Relaxed surfaces of GeZnRh2 (Fm-3m)

Miller indices refer to the conventional cell with roughly a = 6.0 Å. A slab's termination, or an adsorbate's site, needn't be the most stable one. Unless it was free, the lattice is the bulk crystal's, which may come from another functional.

A (110) slab (4 Ge, 8 Rh and 4 Zn atoms), relaxed in RPBE:
16
Lattice="4.3159 0 0 0 6.1036 0 0 0 20.8138" pbc="T T F"
Zn 0 3.052 6.883
Ge 0 0 7.169
Rh 2.158 1.511 7.303
Rh 2.158 4.592 7.303
Zn 2.158 0 9.348
Ge 2.158 3.052 9.308
Rh 0 1.527 9.374
Rh 0 4.576 9.374
Rh 2.158 1.525 11.44
Rh 2.158 4.579 11.44
Ge 0 0 11.505
Zn 0 3.052 11.466
Rh 0 1.54 13.511
Rh 0 4.563 13.511
Ge 2.158 3.052 13.645
Zn 2.158 0 13.931

A (110) slab with H added as an adsorbate (8 Ge, 1 H, 16 Rh and 8 Zn atoms), relaxed in RPBE with the first 16 atoms held:
33
Lattice="4.3159 6.1036 0 -4.3159 6.1036 0 0 0 20.8138" pbc="T T F"
Zn 0 3.052 5.633
Zn 0 9.155 5.633
Ge 0 0 5.919
Ge 0 6.104 5.919
Rh -2.158 4.592 6.053
Rh 2.158 4.592 6.053
Rh -2.158 7.615 6.053
Rh 2.158 7.615 6.053
Rh 0 1.527 8.124
Ge -2.158 3.052 8.058
Ge 2.158 3.052 8.058
Rh 0 4.576 8.124
Zn -2.158 6.104 8.098
Zn 2.158 6.104 8.098
Rh 0 7.631 8.124
Rh 0 10.68 8.124
Zn 0.002 3.071 10.219
Rh -2.154 4.576 10.193
Rh 2.157 4.581 10.197
Ge -0.002 6.104 10.249
Rh -2.154 7.632 10.193
Rh 2.156 7.627 10.197
Zn 0.001 9.136 10.219
Ge -4.313 6.104 10.263
Rh -0.002 1.582 12.252
Rh -0.015 4.617 12.309
Rh -0.015 7.591 12.31
Rh -0.002 10.625 12.252
Ge 2.156 3.058 12.431
Ge 2.156 9.149 12.431
Zn -2.214 6.104 12.672
Zn 2.229 6.104 12.68
H 0.278 6.104 13.341

A (110) slab with S added as an adsorbate (8 Ge, 16 Rh, 1 S and 8 Zn atoms), relaxed in RPBE with the first 16 atoms held:
33
Lattice="4.3159 6.1036 0 -4.3159 6.1036 0 0 0 20.8138" pbc="T T F"
Zn 0 3.052 5.633
Zn 0 9.155 5.633
Ge 0 0 5.919
Ge 0 6.104 5.919
Rh -2.158 4.592 6.053
Rh 2.158 4.592 6.053
Rh -2.158 7.615 6.053
Rh 2.158 7.615 6.053
Rh 0 1.527 8.124
Ge -2.158 3.052 8.058
Ge 2.158 3.052 8.058
Rh 0 4.576 8.124
Zn -2.158 6.104 8.098
Zn 2.158 6.104 8.098
Rh 0 7.631 8.124
Rh 0 10.68 8.124
Zn 0.005 3.079 10.212
Rh -2.143 4.588 10.208
Rh 2.152 4.566 10.176
Rh -2.143 7.619 10.208
Rh 2.152 7.641 10.176
Zn 0.005 9.128 10.212
Ge -4.3 6.104 10.305
Ge 0.001 6.104 10.268
Rh -0.041 1.642 12.255
Rh 0.114 4.631 12.344
Rh 0.114 7.577 12.344
Rh -0.041 10.565 12.255
Ge -2.155 3.116 12.413
Ge -2.155 9.091 12.413
Zn 2.297 6.104 12.655
Zn -2.711 6.104 13.36
S -0.539 6.104 14.083

A (110) slab with S added as an adsorbate (8 Ge, 16 Rh, 1 S and 8 Zn atoms), relaxed in RPBE with the first 16 atoms held:
33
Lattice="4.3159 6.1036 0 -4.3159 6.1036 0 0 0 20.8138" pbc="T T F"
Zn 0 3.052 5.633
Zn 0 9.155 5.633
Ge 0 0 5.919
Ge 0 6.104 5.919
Rh -2.158 4.592 6.053
Rh 2.158 4.592 6.053
Rh -2.158 7.615 6.053
Rh 2.158 7.615 6.053
Rh 0 1.527 8.124
Ge -2.158 3.052 8.058
Ge 2.158 3.052 8.058
Rh 0 4.576 8.124
Zn -2.158 6.104 8.098
Zn 2.158 6.104 8.098
Rh 0 7.631 8.124
Rh 0 10.68 8.124
Zn 0 3.05 10.217
Rh -2.132 4.575 10.193
Rh 2.132 4.575 10.193
Rh -2.132 7.634 10.193
Rh 2.132 7.634 10.193
Zn 0 9.158 10.217
Ge 0 0 10.289
Ge 0 6.103 10.254
Rh 0 1.573 12.257
Rh 0 4.607 12.333
Rh 0 7.599 12.332
Rh 0 10.632 12.258
Ge -2.158 3.051 12.41
Ge 2.158 3.051 12.41
Zn -2.292 6.103 12.936
Zn 2.292 6.103 12.936
S 0 6.103 14.176

A (110) slab (8 Ge, 16 Rh and 8 Zn atoms), relaxed in RPBE with the first 16 atoms held:
32
Lattice="4.3159 6.1036 0 -4.3159 6.1036 0 0 0 20.8138" pbc="T T F"
Zn 0 3.052 5.633
Zn 0 9.155 5.633
Ge 0 0 5.919
Ge 0 6.104 5.919
Rh -2.158 4.592 6.053
Rh 2.158 4.592 6.053
Rh -2.158 7.615 6.053
Rh 2.158 7.615 6.053
Rh 0 1.527 8.124
Ge -2.158 3.052 8.058
Ge 2.158 3.052 8.058
Rh 0 4.576 8.124
Zn -2.158 6.104 8.098
Zn 2.158 6.104 8.098
Rh 0 7.631 8.124
Rh 0 10.68 8.124
Zn -0.001 3.052 10.217
Rh -2.159 4.578 10.194
Rh 2.157 4.578 10.194
Rh -2.159 7.629 10.194
Rh 2.157 7.629 10.194
Zn -0.001 9.155 10.217
Ge 0 0 10.259
Ge -0.001 6.104 10.259
Rh -0.001 1.542 12.262
Rh -0.001 4.562 12.262
Rh -0.001 7.645 12.262
Rh -0.001 10.665 12.262
Ge 2.157 3.052 12.411
Ge 2.157 9.155 12.411
Zn -2.16 6.104 12.693
Zn 2.157 6.104 12.688
